Relaxed structures from a DFT study of these cases:
- interstitial Rh in Rh (Fm-3m)
- Rh vacancy in Rh (Fm-3m)

They can include metastable forms and reference structures, such as a clean host or a free molecule. Learned potentials proposed many of the starting structures, and made any amorphous part.

A periodic cell (Rh109), relaxed in r2SCAN:
109
Lattice="0 11.4019 0 0 0 11.4019 11.4019 0 0" pbc="T T T"
Rh 0.011 0.01 0.012
Rh 3.788 0.01 0.012
Rh 0.011 3.787 0.012
Rh 3.788 3.787 0.012
Rh 7.6 7.6 -0.001
Rh 1.9 1.899 1.901
Rh 4.219 1.899 1.9
Rh 7.6 1.899 1.9
Rh 10.982 1.899 1.9
Rh 5.749 3.864 1.9
Rh 9.453 3.864 1.9
Rh 1.899 4.219 1.9
Rh 3.865 5.748 1.9
Rh 7.601 5.712 1.9
Rh 11.335 5.748 1.9
Rh 1.899 7.6 1.9
Rh 5.713 7.6 1.9
Rh 9.488 7.6 1.9
Rh 3.865 9.452 1.9
Rh 7.601 9.487 1.9
Rh 11.336 9.452 1.9
Rh 1.899 10.982 1.9
Rh 5.748 11.334 1.9
Rh 9.453 11.335 1.9
Rh 0.012 0.011 3.788
Rh 3.787 0.011 3.788
Rh 0.011 3.787 3.788
Rh 3.788 3.787 3.788
Rh 7.601 3.817 3.818
Rh 5.713 5.712 3.812
Rh 9.488 5.712 3.813
Rh 3.817 7.6 3.818
Rh 7.6 7.6 3.801
Rh 11.383 7.6 3.818
Rh 5.713 9.487 3.813
Rh 9.488 9.487 3.813
Rh 7.601 11.382 3.818
Rh 5.748 1.899 3.866
Rh 9.453 1.899 3.865
Rh 1.899 5.748 3.866
Rh 1.899 9.452 3.866
Rh 1.899 1.899 4.22
Rh 3.865 1.899 5.749
Rh 7.601 1.899 5.714
Rh 11.335 1.898 5.749
Rh 5.713 3.811 5.713
Rh 9.488 3.811 5.714
Rh 1.899 3.864 5.749
Rh 3.812 5.712 5.713
Rh 7.6 5.705 5.706
Rh 11.389 5.712 5.713
Rh 1.899 7.6 5.713
Rh 5.706 7.6 5.706
Rh 9.495 7.6 5.706
Rh 3.812 9.487 5.713
Rh 7.6 9.494 5.707
Rh 11.389 9.487 5.713
Rh 1.899 11.334 5.749
Rh 5.713 11.388 5.713
Rh 9.488 11.388 5.713
Rh 1.899 1.899 7.601
Rh 5.713 1.899 7.601
Rh 9.488 1.899 7.601
Rh 3.817 3.817 7.601
Rh 7.6 3.799 7.601
Rh 11.383 3.817 7.601
Rh 1.899 5.712 7.601
Rh 5.706 5.705 7.601
Rh 9.495 5.705 7.601
Rh -0.001 7.6 7.601
Rh 3.8 7.6 7.601
Rh 7.6 7.599 7.601
Rh 1.899 9.487 7.601
Rh 5.706 9.494 7.601
Rh 9.495 9.494 7.601
Rh 3.817 11.382 7.601
Rh 7.6 11.4 7.601
Rh 11.383 11.383 7.601
Rh 3.865 1.899 9.453
Rh 7.601 1.899 9.488
Rh 11.336 1.899 9.453
Rh 5.713 3.811 9.489
Rh 9.488 3.811 9.488
Rh 1.899 3.864 9.453
Rh 3.812 5.712 9.489
Rh 7.6 5.705 9.496
Rh 11.389 5.712 9.489
Rh 1.899 7.6 9.488
Rh 5.706 7.6 9.496
Rh 9.495 7.6 9.496
Rh 3.812 9.487 9.488
Rh 7.6 9.494 9.495
Rh 11.389 9.487 9.489
Rh 1.899 11.335 9.454
Rh 5.713 11.388 9.489
Rh 9.488 11.388 9.489
Rh 1.899 1.899 10.983
Rh 5.748 1.899 11.336
Rh 9.453 1.899 11.336
Rh 1.899 5.748 11.336
Rh 1.899 9.452 11.336
Rh 7.6 3.817 11.384
Rh 5.713 5.712 11.389
Rh 9.488 5.712 11.389
Rh 3.817 7.6 11.384
Rh 11.383 7.6 11.384
Rh 5.713 9.487 11.389
Rh 9.488 9.487 11.389
Rh 7.601 11.383 11.384

A periodic cell (Rh109), relaxed in r2SCAN:
109
Lattice="0 11.4019 0 0 0 11.4019 11.4019 0 0" pbc="T T T"
Rh 7.6 1.088 -0.001
Rh 3.756 3.877 -0.001
Rh 5.418 9.408 -0.001
Rh 9.781 9.409 -0.001
Rh 1.899 0.002 1.913
Rh 5.721 0.002 1.878
Rh 9.48 0.002 1.878
Rh 0.032 1.909 1.928
Rh 3.767 1.909 1.928
Rh 1.899 3.812 1.912
Rh 5.688 3.81 1.911
Rh 9.512 3.809 1.911
Rh 0.013 5.703 1.916
Rh 3.786 5.703 1.916
Rh 7.6 5.703 1.896
Rh 1.899 7.594 1.912
Rh 5.688 7.596 1.911
Rh 9.512 7.596 1.911
Rh 0.032 9.497 1.928
Rh 3.767 9.497 1.928
Rh 7.6 1.997 2.181
Rh 7.601 9.409 2.18
Rh 0.01 0.002 3.81
Rh 3.789 0.002 3.81
Rh 7.6 0.002 3.84
Rh 1.899 1.901 3.801
Rh 5.671 1.909 3.832
Rh 9.53 1.909 3.832
Rh 0.01 3.806 3.81
Rh 3.789 3.806 3.81
Rh 7.6 3.877 3.842
Rh 1.899 5.703 3.813
Rh 5.683 5.703 3.813
Rh 9.518 5.703 3.813
Rh 7.6 7.529 3.842
Rh 0.01 7.6 3.81
Rh 3.789 7.6 3.81
Rh 1.899 9.504 3.801
Rh 5.671 9.497 3.832
Rh 9.53 9.497 3.832
Rh 1.899 0.002 5.7
Rh 5.686 0.002 5.7
Rh 9.514 0.002 5.7
Rh 0.001 1.901 5.7
Rh 3.798 1.901 5.7
Rh 7.6 1.917 5.7
Rh 1.899 3.788 5.7
Rh 5.687 3.812 5.7
Rh 9.513 3.812 5.7
Rh 0.013 5.703 5.7
Rh 3.785 5.703 5.7
Rh 7.6 5.703 5.699
Rh 1.899 7.618 5.7
Rh 5.687 7.594 5.7
Rh 9.513 7.594 5.7
Rh 0.001 9.504 5.7
Rh 3.798 9.504 5.7
Rh 7.6 9.489 5.7
Rh 0.01 0.002 7.589
Rh 3.789 0.002 7.589
Rh 7.6 0.002 7.559
Rh 1.899 1.901 7.598
Rh 5.671 1.909 7.567
Rh 9.53 1.909 7.567
Rh 0.01 3.806 7.589
Rh 3.789 3.806 7.589
Rh 7.6 3.877 7.557
Rh 1.899 5.703 7.586
Rh 5.683 5.703 7.586
Rh 9.518 5.703 7.586
Rh 7.6 7.529 7.557
Rh 0.01 7.6 7.589
Rh 3.789 7.6 7.589
Rh 1.899 9.504 7.598
Rh 5.671 9.497 7.567
Rh 9.53 9.497 7.567
Rh 7.6 1.997 9.218
Rh 7.6 9.408 9.219
Rh 1.899 0.002 9.487
Rh 5.721 0.002 9.521
Rh 9.48 0.002 9.521
Rh 0.032 1.909 9.471
Rh 3.767 1.909 9.471
Rh 1.899 3.812 9.488
Rh 5.688 3.81 9.488
Rh 9.512 3.81 9.488
Rh 0.013 5.703 9.483
Rh 3.786 5.703 9.483
Rh 7.6 5.703 9.503
Rh 1.899 7.594 9.488
Rh 5.688 7.596 9.489
Rh 9.512 7.596 9.489
Rh 0.032 9.497 9.472
Rh 3.767 9.497 9.471
Rh 0.04 0.002 11.401
Rh 3.759 0.002 11.401
Rh 1.9 1.917 11.401
Rh 5.418 1.998 11.4
Rh 9.782 1.998 11.4
Rh 7.6 3.814 11.401
Rh 0.042 3.877 11.401
Rh 1.899 5.703 11.401
Rh 5.703 5.703 11.401
Rh 9.498 5.703 11.401
Rh 0.042 7.529 11.401
Rh 3.757 7.529 11.401
Rh 7.6 7.593 11.4
Rh 1.899 9.489 11.401
Rh 7.6 10.32 11.4
